Relaxed structures: F-43m SiC(100) on Fm-3m LiBr(100)

8 cells of SiC(100) on 5 of LiBr(100), with [001] along [01-3]; the film is strained by −1.1% and −1.1% in the plane and +0.9% along its normal. The learned potential PET-MAD placed the film on the substrate, for up to three pairs of terminations. DFT then relaxed up to 6 Å on each side of the interface, with the rest of the substrate held and the rest of the film rigid, and the same atoms of each slab alone.

The interface (35 Br, 72 C, 35 Li and 72 Si atoms), relaxed in r2SCAN+rVV10:
214
Lattice="3.8478 7.6956 0 -7.6956 3.8478 0 0 0 53.76" pbc="T T F"
Br -1.922 1.92 7.265
Br -5.77 5.768 7.265
Br -1.922 5.768 7.265
Br 1.925 5.768 7.265
Br -1.922 9.615 7.265
Li -7.694 3.849 7.499
Li -3.846 3.849 7.499
Li 0.002 3.849 7.499
Li -3.846 7.697 7.499
Li 0.002 7.697 7.499
Li -1.912 1.931 9.978
Li -5.76 5.779 9.978
Li -1.912 5.779 9.978
Li 1.936 5.779 9.978
Li -1.912 9.627 9.978
Br -3.846 3.845 10.062
Br 0.002 3.845 10.062
Br -3.846 7.692 10.062
Br 0.002 7.692 10.062
Br -3.846 11.54 10.062
Li 0 0 12.745
Br -1.924 1.924 12.745
Li -3.848 3.848 12.745
Li 0 3.848 12.745
Br -5.772 5.772 12.745
Br -1.924 5.772 12.745
Br 1.924 5.772 12.745
Li -3.848 7.696 12.745
Li 0 7.696 12.745
Br -1.924 9.62 12.745
Br 0 0 15.466
Li -1.924 1.924 15.466
Br -3.848 3.848 15.466
Br 0 3.848 15.466
Li -5.772 5.772 15.466
Li -1.924 5.772 15.466
Li 1.924 5.772 15.466
Br -3.848 7.696 15.466
Br 0 7.696 15.466
Li -1.924 9.62 15.466
Li 0 0 18.186
Br -1.924 1.924 18.186
Li -3.848 3.848 18.186
Li 0 3.848 18.186
Br -5.772 5.772 18.186
Br -1.924 5.772 18.186
Br 1.924 5.772 18.186
Li -3.848 7.696 18.186
Li 0 7.696 18.186
Br -1.924 9.62 18.186
Li -1.926 5.879 20.72
Li -1.931 9.512 20.72
Br -3.853 3.85 20.882
Br -0.012 3.915 20.929
Br -3.81 7.712 20.932
Br -0.048 7.678 20.927
Br -3.845 11.473 20.933
Li -2.021 1.861 20.961
Li -5.686 5.834 20.966
Li 1.918 5.771 21.01
Li 0.083 3.525 23.448
Li -0.106 0.32 23.454
Br -2.024 2.058 23.539
Li -3.858 3.845 23.465
Br -5.697 5.633 23.55
Br 1.897 5.769 23.977
Br -1.781 9.464 24.34
Br -2.106 5.926 24.35
Li 0.351 6.553 25.939
Li -4.26 8.818 25.926
Si -0.353 0.192 26.007
Si 0.293 3.64 26.004
Si -2.833 5.782 26.534
Si -1.085 9.597 26.534
C -5.373 3.403 27.326
C -2.401 4.278 27.325
C -3.447 7.273 27.266
C -0.474 8.105 27.267
C -1.207 0.761 27.521
C 1.134 3.072 27.523
C 0.64 4.685 27.534
C 3.134 6.844 27.534
Si -3.886 3.841 28.39
Si -4.873 6.822 28.406
Si -1.961 7.689 28.389
Si 0.952 8.555 28.406
Si -0.037 1.916 28.53
Si -1.008 4.718 28.485
Si 1.887 5.765 28.483
Si -2.916 10.658 28.488
C -3.371 2.374 29.491
C -4.4 5.308 29.492
C -1.465 6.243 29.515
C -2.457 9.133 29.517
C -0.581 3.321 29.633
C -7.19 4.361 29.634
C 1.345 7.17 29.597
C -5.267 8.207 29.597
Si -2.935 5.772 30.611
Si -0.987 9.606 30.612
Si -2.002 2.861 30.681
Si 0.93 3.843 30.66
Si -5.769 4.821 30.681
Si -0.069 6.718 30.676
Si 2.842 7.686 30.661
Si -3.854 8.659 30.676
C -5.309 3.35 31.744
C -2.462 4.332 31.744
C -1.491 1.425 31.764
C 0.436 5.278 31.76
C -6.28 6.256 31.764
C -3.394 7.201 31.75
C -0.529 8.176 31.75
C -4.359 10.099 31.76
Si -0.038 1.917 32.85
Si -3.885 3.841 32.85
Si -0.999 4.803 32.85
Si 1.886 5.765 32.85
Si -4.847 6.727 32.85
Si -1.962 7.689 32.85
Si 0.924 8.651 32.85
Si -2.923 10.575 32.85
C -3.404 2.398 33.947
C -0.519 3.36 33.947
C -7.252 4.322 33.947
C -4.366 5.284 33.947
C -1.48 6.246 33.947
C 1.405 7.208 33.947
C -5.328 8.17 33.947
C -2.442 9.132 33.947
Si -1.961 2.879 35.044
Si 0.924 3.841 35.044
Si -5.809 4.803 35.044
Si -2.923 5.765 35.044
Si -0.038 6.727 35.044
Si 2.848 7.689 35.044
Si -3.885 8.651 35.044
Si -1 9.613 35.044
C -1.48 1.436 36.141
C -5.328 3.36 36.141
C -2.442 4.322 36.141
C 0.443 5.284 36.141
C -6.29 6.246 36.141
C -3.404 7.208 36.141
C -0.519 8.17 36.141
C -4.366 10.094 36.141
Si -0.038 1.917 37.239
Si -3.885 3.841 37.239
Si -0.999 4.803 37.239
Si 1.886 5.765 37.239
Si -4.847 6.727 37.239
Si -1.962 7.689 37.239
Si 0.924 8.651 37.239
Si -2.923 10.575 37.239
C -3.404 2.398 38.336
C -0.519 3.36 38.336
C -7.252 4.322 38.336
C -4.366 5.284 38.336
C -1.48 6.246 38.336
C 1.405 7.208 38.336
C -5.328 8.17 38.336
C -2.442 9.132 38.336
Si -1.961 2.879 39.432
Si 0.924 3.841 39.432
Si -5.809 4.803 39.432
Si -2.923 5.765 39.432
Si -0.038 6.727 39.432
Si 2.848 7.689 39.432
Si -3.885 8.651 39.432
Si -1 9.613 39.432
C -1.466 1.441 40.527
C -5.314 3.365 40.527
C -2.457 4.317 40.527
C 0.457 5.289 40.527
C -6.305 6.241 40.527
C -3.39 7.213 40.527
C -0.533 8.165 40.527
C -4.381 10.088 40.527
Si -1 4.801 41.585
Si -4.847 6.725 41.585
Si 0.924 8.649 41.585
Si -2.924 10.573 41.585
Si -0.038 1.916 41.657
Si -3.885 3.84 41.657
Si 1.886 5.764 41.657
Si -1.961 7.688 41.657
C -3.379 2.321 42.725
C -0.544 3.434 42.725
C -7.227 4.245 42.725
C -4.391 5.358 42.725
C -1.455 6.169 42.725
C 1.38 7.282 42.725
C -5.303 8.093 42.725
C -2.468 9.206 42.725
Si -1.961 2.878 43.839
Si 0.924 3.84 43.839
Si -5.809 4.802 43.839
Si -2.924 5.764 43.839
Si -0.037 6.726 43.839
Si 2.848 7.688 43.839
Si -3.885 8.65 43.839
Si -1 9.612 43.839
C -0.851 1.645 44.788
C 0.778 2.188 44.787
C -4.699 3.569 44.788
C -3.07 4.112 44.787
C 1.073 5.493 44.788
C 2.702 6.035 44.787
C -2.775 7.417 44.788
C -1.146 7.959 44.787
Si -0.044 1.927 46.438
Si -3.892 3.851 46.438
Si 1.88 5.775 46.438
Si -1.968 7.699 46.438

The strained slab of F-43m SiC(100) alone (72 C and 72 Si atoms), relaxed in r2SCAN+rVV10:
144
Lattice="3.8478 7.6956 0 -7.6956 3.8478 0 0 0 33.6" pbc="T T F"
Si 0.923 3.841 6.488
Si -2.925 5.765 6.489
Si 2.847 7.689 6.488
Si -1.002 9.613 6.488
C -1.265 0.78 8.154
C -5.114 2.703 8.155
C 1.183 3.053 8.154
C 0.659 4.628 8.154
C -2.665 4.977 8.155
C -3.19 6.552 8.155
C 3.107 6.901 8.154
C -0.741 8.825 8.154
Si -0.041 1.917 9.095
Si -3.889 3.84 9.095
Si -1.003 4.802 9.095
Si 1.883 5.765 9.095
Si -4.851 6.726 9.096
Si -1.965 7.688 9.096
Si 0.921 8.65 9.095
Si -2.927 10.574 9.096
C -3.329 2.424 10.212
C -0.601 3.333 10.212
C -7.176 4.348 10.212
C -4.449 5.256 10.212
C -1.405 6.271 10.212
C 1.324 7.181 10.212
C -5.253 8.196 10.212
C -2.525 9.104 10.212
Si 0.921 3.841 11.273
Si -2.927 5.764 11.273
Si 2.845 7.689 11.273
Si -1.003 9.612 11.273
Si -1.965 2.878 11.353
Si -5.813 4.802 11.354
Si -0.041 6.727 11.353
Si -3.888 8.65 11.354
C -1.479 1.421 12.41
C -5.327 3.344 12.41
C -2.451 4.336 12.41
C 0.445 5.269 12.41
C -6.299 6.261 12.41
C -3.403 7.192 12.41
C -0.527 8.184 12.41
C -4.375 10.108 12.41
Si -0.041 1.916 13.507
Si -3.889 3.84 13.507
Si -1.003 4.802 13.507
Si 1.883 5.764 13.507
Si -4.851 6.726 13.507
Si -1.965 7.688 13.507
Si 0.921 8.649 13.507
Si -2.927 10.573 13.507
C -3.408 2.397 14.604
C -0.522 3.359 14.604
C -7.255 4.321 14.604
C -4.37 5.283 14.604
C -1.484 6.245 14.604
C 1.402 7.207 14.604
C -5.332 8.168 14.604
C -2.446 9.13 14.604
Si -1.965 2.878 15.701
Si 0.921 3.84 15.701
Si -5.812 4.802 15.701
Si -2.927 5.764 15.701
Si -0.041 6.726 15.701
Si 2.845 7.688 15.701
Si -3.889 8.649 15.701
Si -1.003 9.611 15.701
C -1.484 1.435 16.798
C -5.332 3.359 16.798
C -2.446 4.321 16.798
C 0.44 5.283 16.798
C -6.293 6.245 16.798
C -3.408 7.207 16.798
C -0.522 8.169 16.798
C -4.37 10.092 16.798
Si -0.041 1.916 17.895
Si -3.889 3.84 17.895
Si -1.003 4.802 17.895
Si 1.883 5.764 17.895
Si -4.851 6.726 17.895
Si -1.965 7.688 17.895
Si 0.921 8.649 17.895
Si -2.927 10.573 17.895
C -3.408 2.397 18.992
C -0.522 3.359 18.992
C -7.255 4.321 18.992
C -4.37 5.283 18.992
C -1.484 6.245 18.992
C 1.402 7.207 18.992
C -5.332 8.168 18.992
C -2.446 9.13 18.992
Si -1.965 2.878 20.089
Si 0.921 3.84 20.089
Si -5.812 4.802 20.089
Si -2.927 5.764 20.089
Si -0.041 6.726 20.089
Si 2.845 7.688 20.089
Si -3.889 8.649 20.089
Si -1.003 9.611 20.089
C -1.47 1.44 21.183
C -5.317 3.364 21.183
C -2.46 4.316 21.183
C 0.454 5.288 21.183
C -6.308 6.24 21.183
C -3.394 7.212 21.183
C -0.536 8.164 21.183
C -4.384 10.087 21.183
Si -1.003 4.8 22.241
Si -4.851 6.724 22.241
Si 0.921 8.648 22.241
Si -2.927 10.572 22.241
Si -0.041 1.915 22.314
Si -3.889 3.839 22.314
Si 1.883 5.763 22.314
Si -1.965 7.686 22.314
C -3.382 2.32 23.381
C -0.547 3.433 23.381
C -7.23 4.244 23.381
C -4.395 5.357 23.381
C -1.459 6.168 23.381
C 1.377 7.281 23.381
C -5.306 8.092 23.381
C -2.471 9.205 23.381
Si -1.964 2.877 24.495
Si 0.921 3.839 24.495
Si -5.812 4.801 24.495
Si -2.927 5.763 24.495
Si -0.04 6.725 24.495
Si 2.845 7.687 24.495
Si -3.888 8.649 24.495
Si -1.003 9.611 24.495
C -0.855 1.644 25.445
C 0.775 2.187 25.444
C -4.702 3.568 25.445
C -3.073 4.111 25.444
C 1.069 5.492 25.445
C 2.698 6.034 25.444
C -2.778 7.416 25.445
C -1.149 7.958 25.444
Si -0.047 1.926 27.094
Si -3.895 3.85 27.094
Si 1.877 5.774 27.094
Si -1.971 7.697 27.094

The interface (35 Br, 72 C, 35 Li and 72 Si atoms), relaxed in r2SCAN+rVV10:
214
Lattice="3.8478 7.6956 0 -7.6956 3.8478 0 0 0 51.84" pbc="T T F"
Br -1.922 1.92 6.633
Br -5.77 5.768 6.633
Br -1.922 5.768 6.633
Br 1.925 5.768 6.633
Br -1.922 9.615 6.633
Li -7.694 3.849 6.868
Li -3.846 3.849 6.868
Li 0.002 3.849 6.868
Li -3.846 7.697 6.868
Li 0.002 7.697 6.868
Li -1.912 1.931 9.347
Li -5.76 5.779 9.347
Li -1.912 5.779 9.347
Li 1.936 5.779 9.347
Li -1.912 9.627 9.347
Br -3.846 3.845 9.43
Br 0.002 3.845 9.43
Br -3.846 7.692 9.43
Br 0.002 7.692 9.43
Br -3.846 11.54 9.43
Li 0 0 12.113
Br -1.924 1.924 12.113
Li -3.848 3.848 12.113
Li 0 3.848 12.113
Br -5.772 5.772 12.113
Br -1.924 5.772 12.113
Br 1.924 5.772 12.113
Li -3.848 7.696 12.113
Li 0 7.696 12.113
Br -1.924 9.62 12.113
Br 0 0 14.834
Li -1.924 1.924 14.834
Br -3.848 3.848 14.834
Br 0 3.848 14.834
Li -5.772 5.772 14.834
Li -1.924 5.772 14.834
Li 1.924 5.772 14.834
Br -3.848 7.696 14.834
Br 0 7.696 14.834
Li -1.924 9.62 14.834
Li 0 0 17.555
Br -1.924 1.924 17.555
Li -3.848 3.848 17.555
Li 0 3.848 17.555
Br -5.772 5.772 17.555
Br -1.924 5.772 17.555
Br 1.924 5.772 17.555
Li -3.848 7.696 17.555
Li 0 7.696 17.555
Br -1.924 9.62 17.555
Li -1.915 1.92 20.09
Li -5.787 5.775 20.09
Br -3.851 3.847 20.157
Li -1.968 5.731 20.227
Li -1.887 9.659 20.228
Li 1.919 5.771 20.251
Br -3.869 7.709 20.3
Br 0.014 7.681 20.294
Br 0.032 0.062 20.373
Br -0.037 3.784 20.37
Br -2.401 5.66 22.931
Br 1.914 5.776 22.877
Br -1.454 9.718 22.931
Li -0.318 7.554 23.52
Li -3.54 7.82 23.532
Li -3.861 3.847 23.989
Li -0.233 5.043 23.98
Li -3.624 10.34 23.974
Br -1.586 1.13 24.593
Br -6.132 6.567 24.595
C -0.267 6.569 25.435
C -3.601 8.82 25.434
C -2.18 2.805 25.479
C -5.535 4.886 25.476
Si -1.635 6.226 26.547
Si 0.989 7.059 26.546
Si -4.86 8.335 26.544
Si -2.237 9.169 26.547
Si -3.653 2.312 26.602
Si -0.845 3.298 26.632
Si -6.878 4.398 26.624
Si -4.066 5.388 26.601
C -0.009 1.925 27.554
C 1.913 5.773 27.561
C -4.779 6.804 27.637
C 0.909 8.591 27.637
C -3.859 3.85 27.692
C -1.033 4.778 27.678
C -1.935 7.697 27.716
C -2.838 10.618 27.678
Si -1.489 1.403 28.705
Si 0.46 5.264 28.712
Si -6.229 6.297 28.705
Si -4.33 10.132 28.711
Si -5.279 3.399 28.797
Si -2.44 4.301 28.798
Si -3.361 7.255 28.779
Si -0.509 8.141 28.78
C -1.934 2.849 29.843
C 0.949 3.847 29.826
C -5.785 4.851 29.843
C -0.001 6.702 29.849
C 2.876 7.7 29.826
C -3.869 8.694 29.848
C -2.903 5.777 29.861
C -0.968 9.619 29.86
Si -3.377 2.397 30.95
Si -0.494 3.36 30.934
Si -7.225 4.339 30.934
Si -4.342 5.303 30.95
Si -1.452 6.249 30.945
Si 1.432 7.21 30.937
Si -5.302 8.186 30.936
Si -2.419 9.147 30.945
C -0.012 1.926 32.037
C -3.859 3.85 32.037
C -0.974 4.812 32.037
C 1.912 5.774 32.037
C -4.821 6.736 32.037
C -1.935 7.698 32.037
C 0.95 8.66 32.037
C -2.897 10.584 32.037
Si -1.454 1.445 33.134
Si -5.302 3.369 33.134
Si -2.416 4.331 33.134
Si 0.469 5.293 33.134
Si -6.264 6.255 33.134
Si -3.378 7.217 33.134
Si -0.492 8.179 33.134
Si -4.34 10.103 33.134
C -1.935 2.888 34.231
C 0.95 3.85 34.231
C -5.783 4.812 34.231
C -2.897 5.774 34.231
C -0.012 6.736 34.231
C 2.874 7.698 34.231
C -3.859 8.66 34.231
C -0.973 9.622 34.231
Si -3.378 2.407 35.328
Si -0.493 3.369 35.328
Si -7.226 4.331 35.328
Si -4.34 5.293 35.328
Si -1.454 6.255 35.328
Si 1.431 7.217 35.328
Si -5.302 8.179 35.328
Si -2.416 9.141 35.328
C -0.012 1.926 36.425
C -3.859 3.85 36.425
C -0.974 4.812 36.425
C 1.912 5.774 36.425
C -4.821 6.736 36.425
C -1.935 7.698 36.425
C 0.95 8.66 36.425
C -2.897 10.584 36.425
Si -1.454 1.445 37.522
Si -5.302 3.369 37.522
Si -2.416 4.331 37.522
Si 0.469 5.293 37.522
Si -6.264 6.255 37.522
Si -3.378 7.217 37.522
Si -0.492 8.179 37.522
Si -4.34 10.103 37.522
C -1.935 2.888 38.619
C 0.95 3.85 38.619
C -5.783 4.812 38.619
C -2.897 5.774 38.619
C -0.012 6.736 38.619
C 2.874 7.698 38.619
C -3.859 8.66 38.619
C -0.973 9.622 38.619
Si -3.378 2.406 39.708
Si -0.493 3.369 39.707
Si -7.226 4.33 39.708
Si -4.34 5.293 39.707
Si -1.455 6.254 39.708
Si 1.431 7.217 39.707
Si -5.302 8.178 39.708
Si -2.417 9.141 39.707
C -0.012 1.926 40.807
C -3.86 3.85 40.807
C -0.974 4.811 40.809
C 1.912 5.774 40.807
C -4.821 6.735 40.809
C -1.936 7.697 40.807
C 0.95 8.659 40.809
C -2.897 10.583 40.809
Si -1.447 1.448 41.896
Si -5.295 3.372 41.896
Si -2.426 4.329 41.896
Si 0.477 5.295 41.896
Si -6.274 6.252 41.896
Si -3.371 7.219 41.896
Si -0.502 8.176 41.896
Si -4.35 10.1 41.896
C -1.937 2.888 43.003
C 0.948 3.851 43.005
C -5.785 4.812 43.003
C -2.9 5.775 43.005
C -0.013 6.736 43.003
C 2.872 7.699 43.005
C -3.861 8.659 43.003
C -0.976 9.623 43.005
Si -3.299 2.167 44.064
Si -0.571 3.599 44.076
Si -7.147 4.091 44.064
Si -4.419 5.522 44.076
Si -1.375 6.014 44.064
Si 1.353 7.446 44.076
Si -5.223 7.938 44.064
Si -2.495 9.37 44.076
C -0.977 4.811 45.231
C -4.825 6.735 45.231
C 0.947 8.659 45.231
C -2.901 10.583 45.231

The strained slab of F-43m SiC(100) alone (72 C and 72 Si atoms), relaxed in r2SCAN+rVV10:
144
Lattice="3.8478 7.6956 0 -7.6956 3.8478 0 0 0 33.6" pbc="T T F"
C -1.608 2.52 7.02
C -5.456 4.444 7.019
C -0.333 7.094 7.015
C -4.18 9.018 7.016
Si -3.101 2.476 7.983
Si -0.333 3.413 7.959
Si -6.948 4.4 7.983
Si -4.18 5.336 7.958
Si -1.608 6.21 7.959
Si 1.155 7.145 7.983
Si -5.455 8.134 7.96
Si -2.692 9.069 7.983
C 0.05 1.904 9.072
C -3.798 3.828 9.072
C -0.972 4.811 9.08
C 1.854 5.794 9.072
C -4.82 6.734 9.08
C -1.994 7.717 9.072
C 0.952 8.659 9.058
C -2.896 10.582 9.059
Si -1.421 1.438 10.142
Si -5.269 3.362 10.142
Si -0.523 8.183 10.142
Si -4.371 10.107 10.142
Si -2.375 4.318 10.182
Si 0.432 5.303 10.182
Si -6.223 6.242 10.182
Si -3.416 7.227 10.182
C -1.918 2.869 11.265
C 0.952 3.849 11.264
C -5.765 4.793 11.265
C -2.896 5.772 11.264
C -0.026 6.751 11.265
C 2.876 7.696 11.255
C -3.874 8.675 11.265
C -0.972 9.62 11.255
Si -3.372 2.401 12.353
Si -0.485 3.363 12.361
Si -7.219 4.325 12.353
Si -4.333 5.287 12.361
Si -1.458 6.257 12.361
Si 1.427 7.219 12.353
Si -5.306 8.181 12.361
Si -2.42 9.143 12.353
C -0.01 1.924 13.455
C -3.858 3.848 13.455
C -0.972 4.81 13.455
C 1.914 5.772 13.455
C -4.82 6.734 13.455
C -1.934 7.696 13.455
C 0.952 8.658 13.455
C -2.896 10.582 13.455
Si -1.453 1.443 14.552
Si -5.301 3.367 14.552
Si -2.415 4.329 14.552
Si 0.471 5.291 14.552
Si -6.263 6.253 14.552
Si -3.377 7.215 14.552
Si -0.491 8.177 14.552
Si -4.339 10.101 14.552
C -1.934 2.886 15.649
C 0.952 3.848 15.649
C -5.782 4.81 15.649
C -2.896 5.772 15.649
C -0.01 6.734 15.649
C 2.876 7.696 15.649
C -3.858 8.658 15.649
C -0.972 9.62 15.649
Si -3.377 2.405 16.746
Si -0.491 3.367 16.746
Si -7.225 4.329 16.746
Si -4.339 5.291 16.746
Si -1.453 6.253 16.746
Si 1.433 7.215 16.746
Si -5.301 8.177 16.746
Si -2.415 9.139 16.746
C -0.01 1.924 17.843
C -3.858 3.848 17.843
C -0.972 4.81 17.843
C 1.914 5.772 17.843
C -4.82 6.734 17.843
C -1.934 7.696 17.843
C 0.952 8.658 17.843
C -2.896 10.582 17.843
Si -1.453 1.443 18.94
Si -5.301 3.367 18.94
Si -2.415 4.329 18.94
Si 0.471 5.291 18.94
Si -6.263 6.253 18.94
Si -3.377 7.215 18.94
Si -0.491 8.177 18.94
Si -4.339 10.101 18.94
C -1.934 2.886 20.037
C 0.952 3.848 20.037
C -5.782 4.81 20.037
C -2.896 5.772 20.037
C -0.01 6.734 20.037
C 2.876 7.696 20.037
C -3.858 8.658 20.037
C -0.972 9.62 20.037
Si -3.377 2.404 21.126
Si -0.491 3.368 21.126
Si -7.225 4.328 21.126
Si -4.339 5.292 21.126
Si -1.453 6.252 21.126
Si 1.433 7.215 21.126
Si -5.301 8.176 21.126
Si -2.415 9.139 21.126
C -0.011 1.924 22.226
C -3.859 3.848 22.226
C -0.972 4.809 22.228
C 1.913 5.772 22.226
C -4.82 6.733 22.228
C -1.935 7.696 22.226
C 0.952 8.657 22.228
C -2.896 10.581 22.228
Si -1.445 1.446 23.314
Si -5.293 3.37 23.314
Si -2.424 4.327 23.314
Si 0.478 5.294 23.314
Si -6.272 6.251 23.314
Si -3.369 7.218 23.314
Si -0.5 8.175 23.314
Si -4.348 10.098 23.314
C -1.936 2.886 24.422
C 0.949 3.849 24.423
C -5.784 4.81 24.422
C -2.899 5.773 24.423
C -0.012 6.734 24.422
C 2.873 7.697 24.423
C -3.86 8.658 24.422
C -0.975 9.621 24.423
Si -3.297 2.165 25.482
Si -0.57 3.597 25.495
Si -7.145 4.089 25.482
Si -4.418 5.521 25.495
Si -1.373 6.013 25.482
Si 1.354 7.445 25.495
Si -5.221 7.937 25.482
Si -2.494 9.368 25.495
C -0.976 4.81 26.649
C -4.824 6.734 26.649
C 0.948 8.657 26.649
C -2.9 10.581 26.649
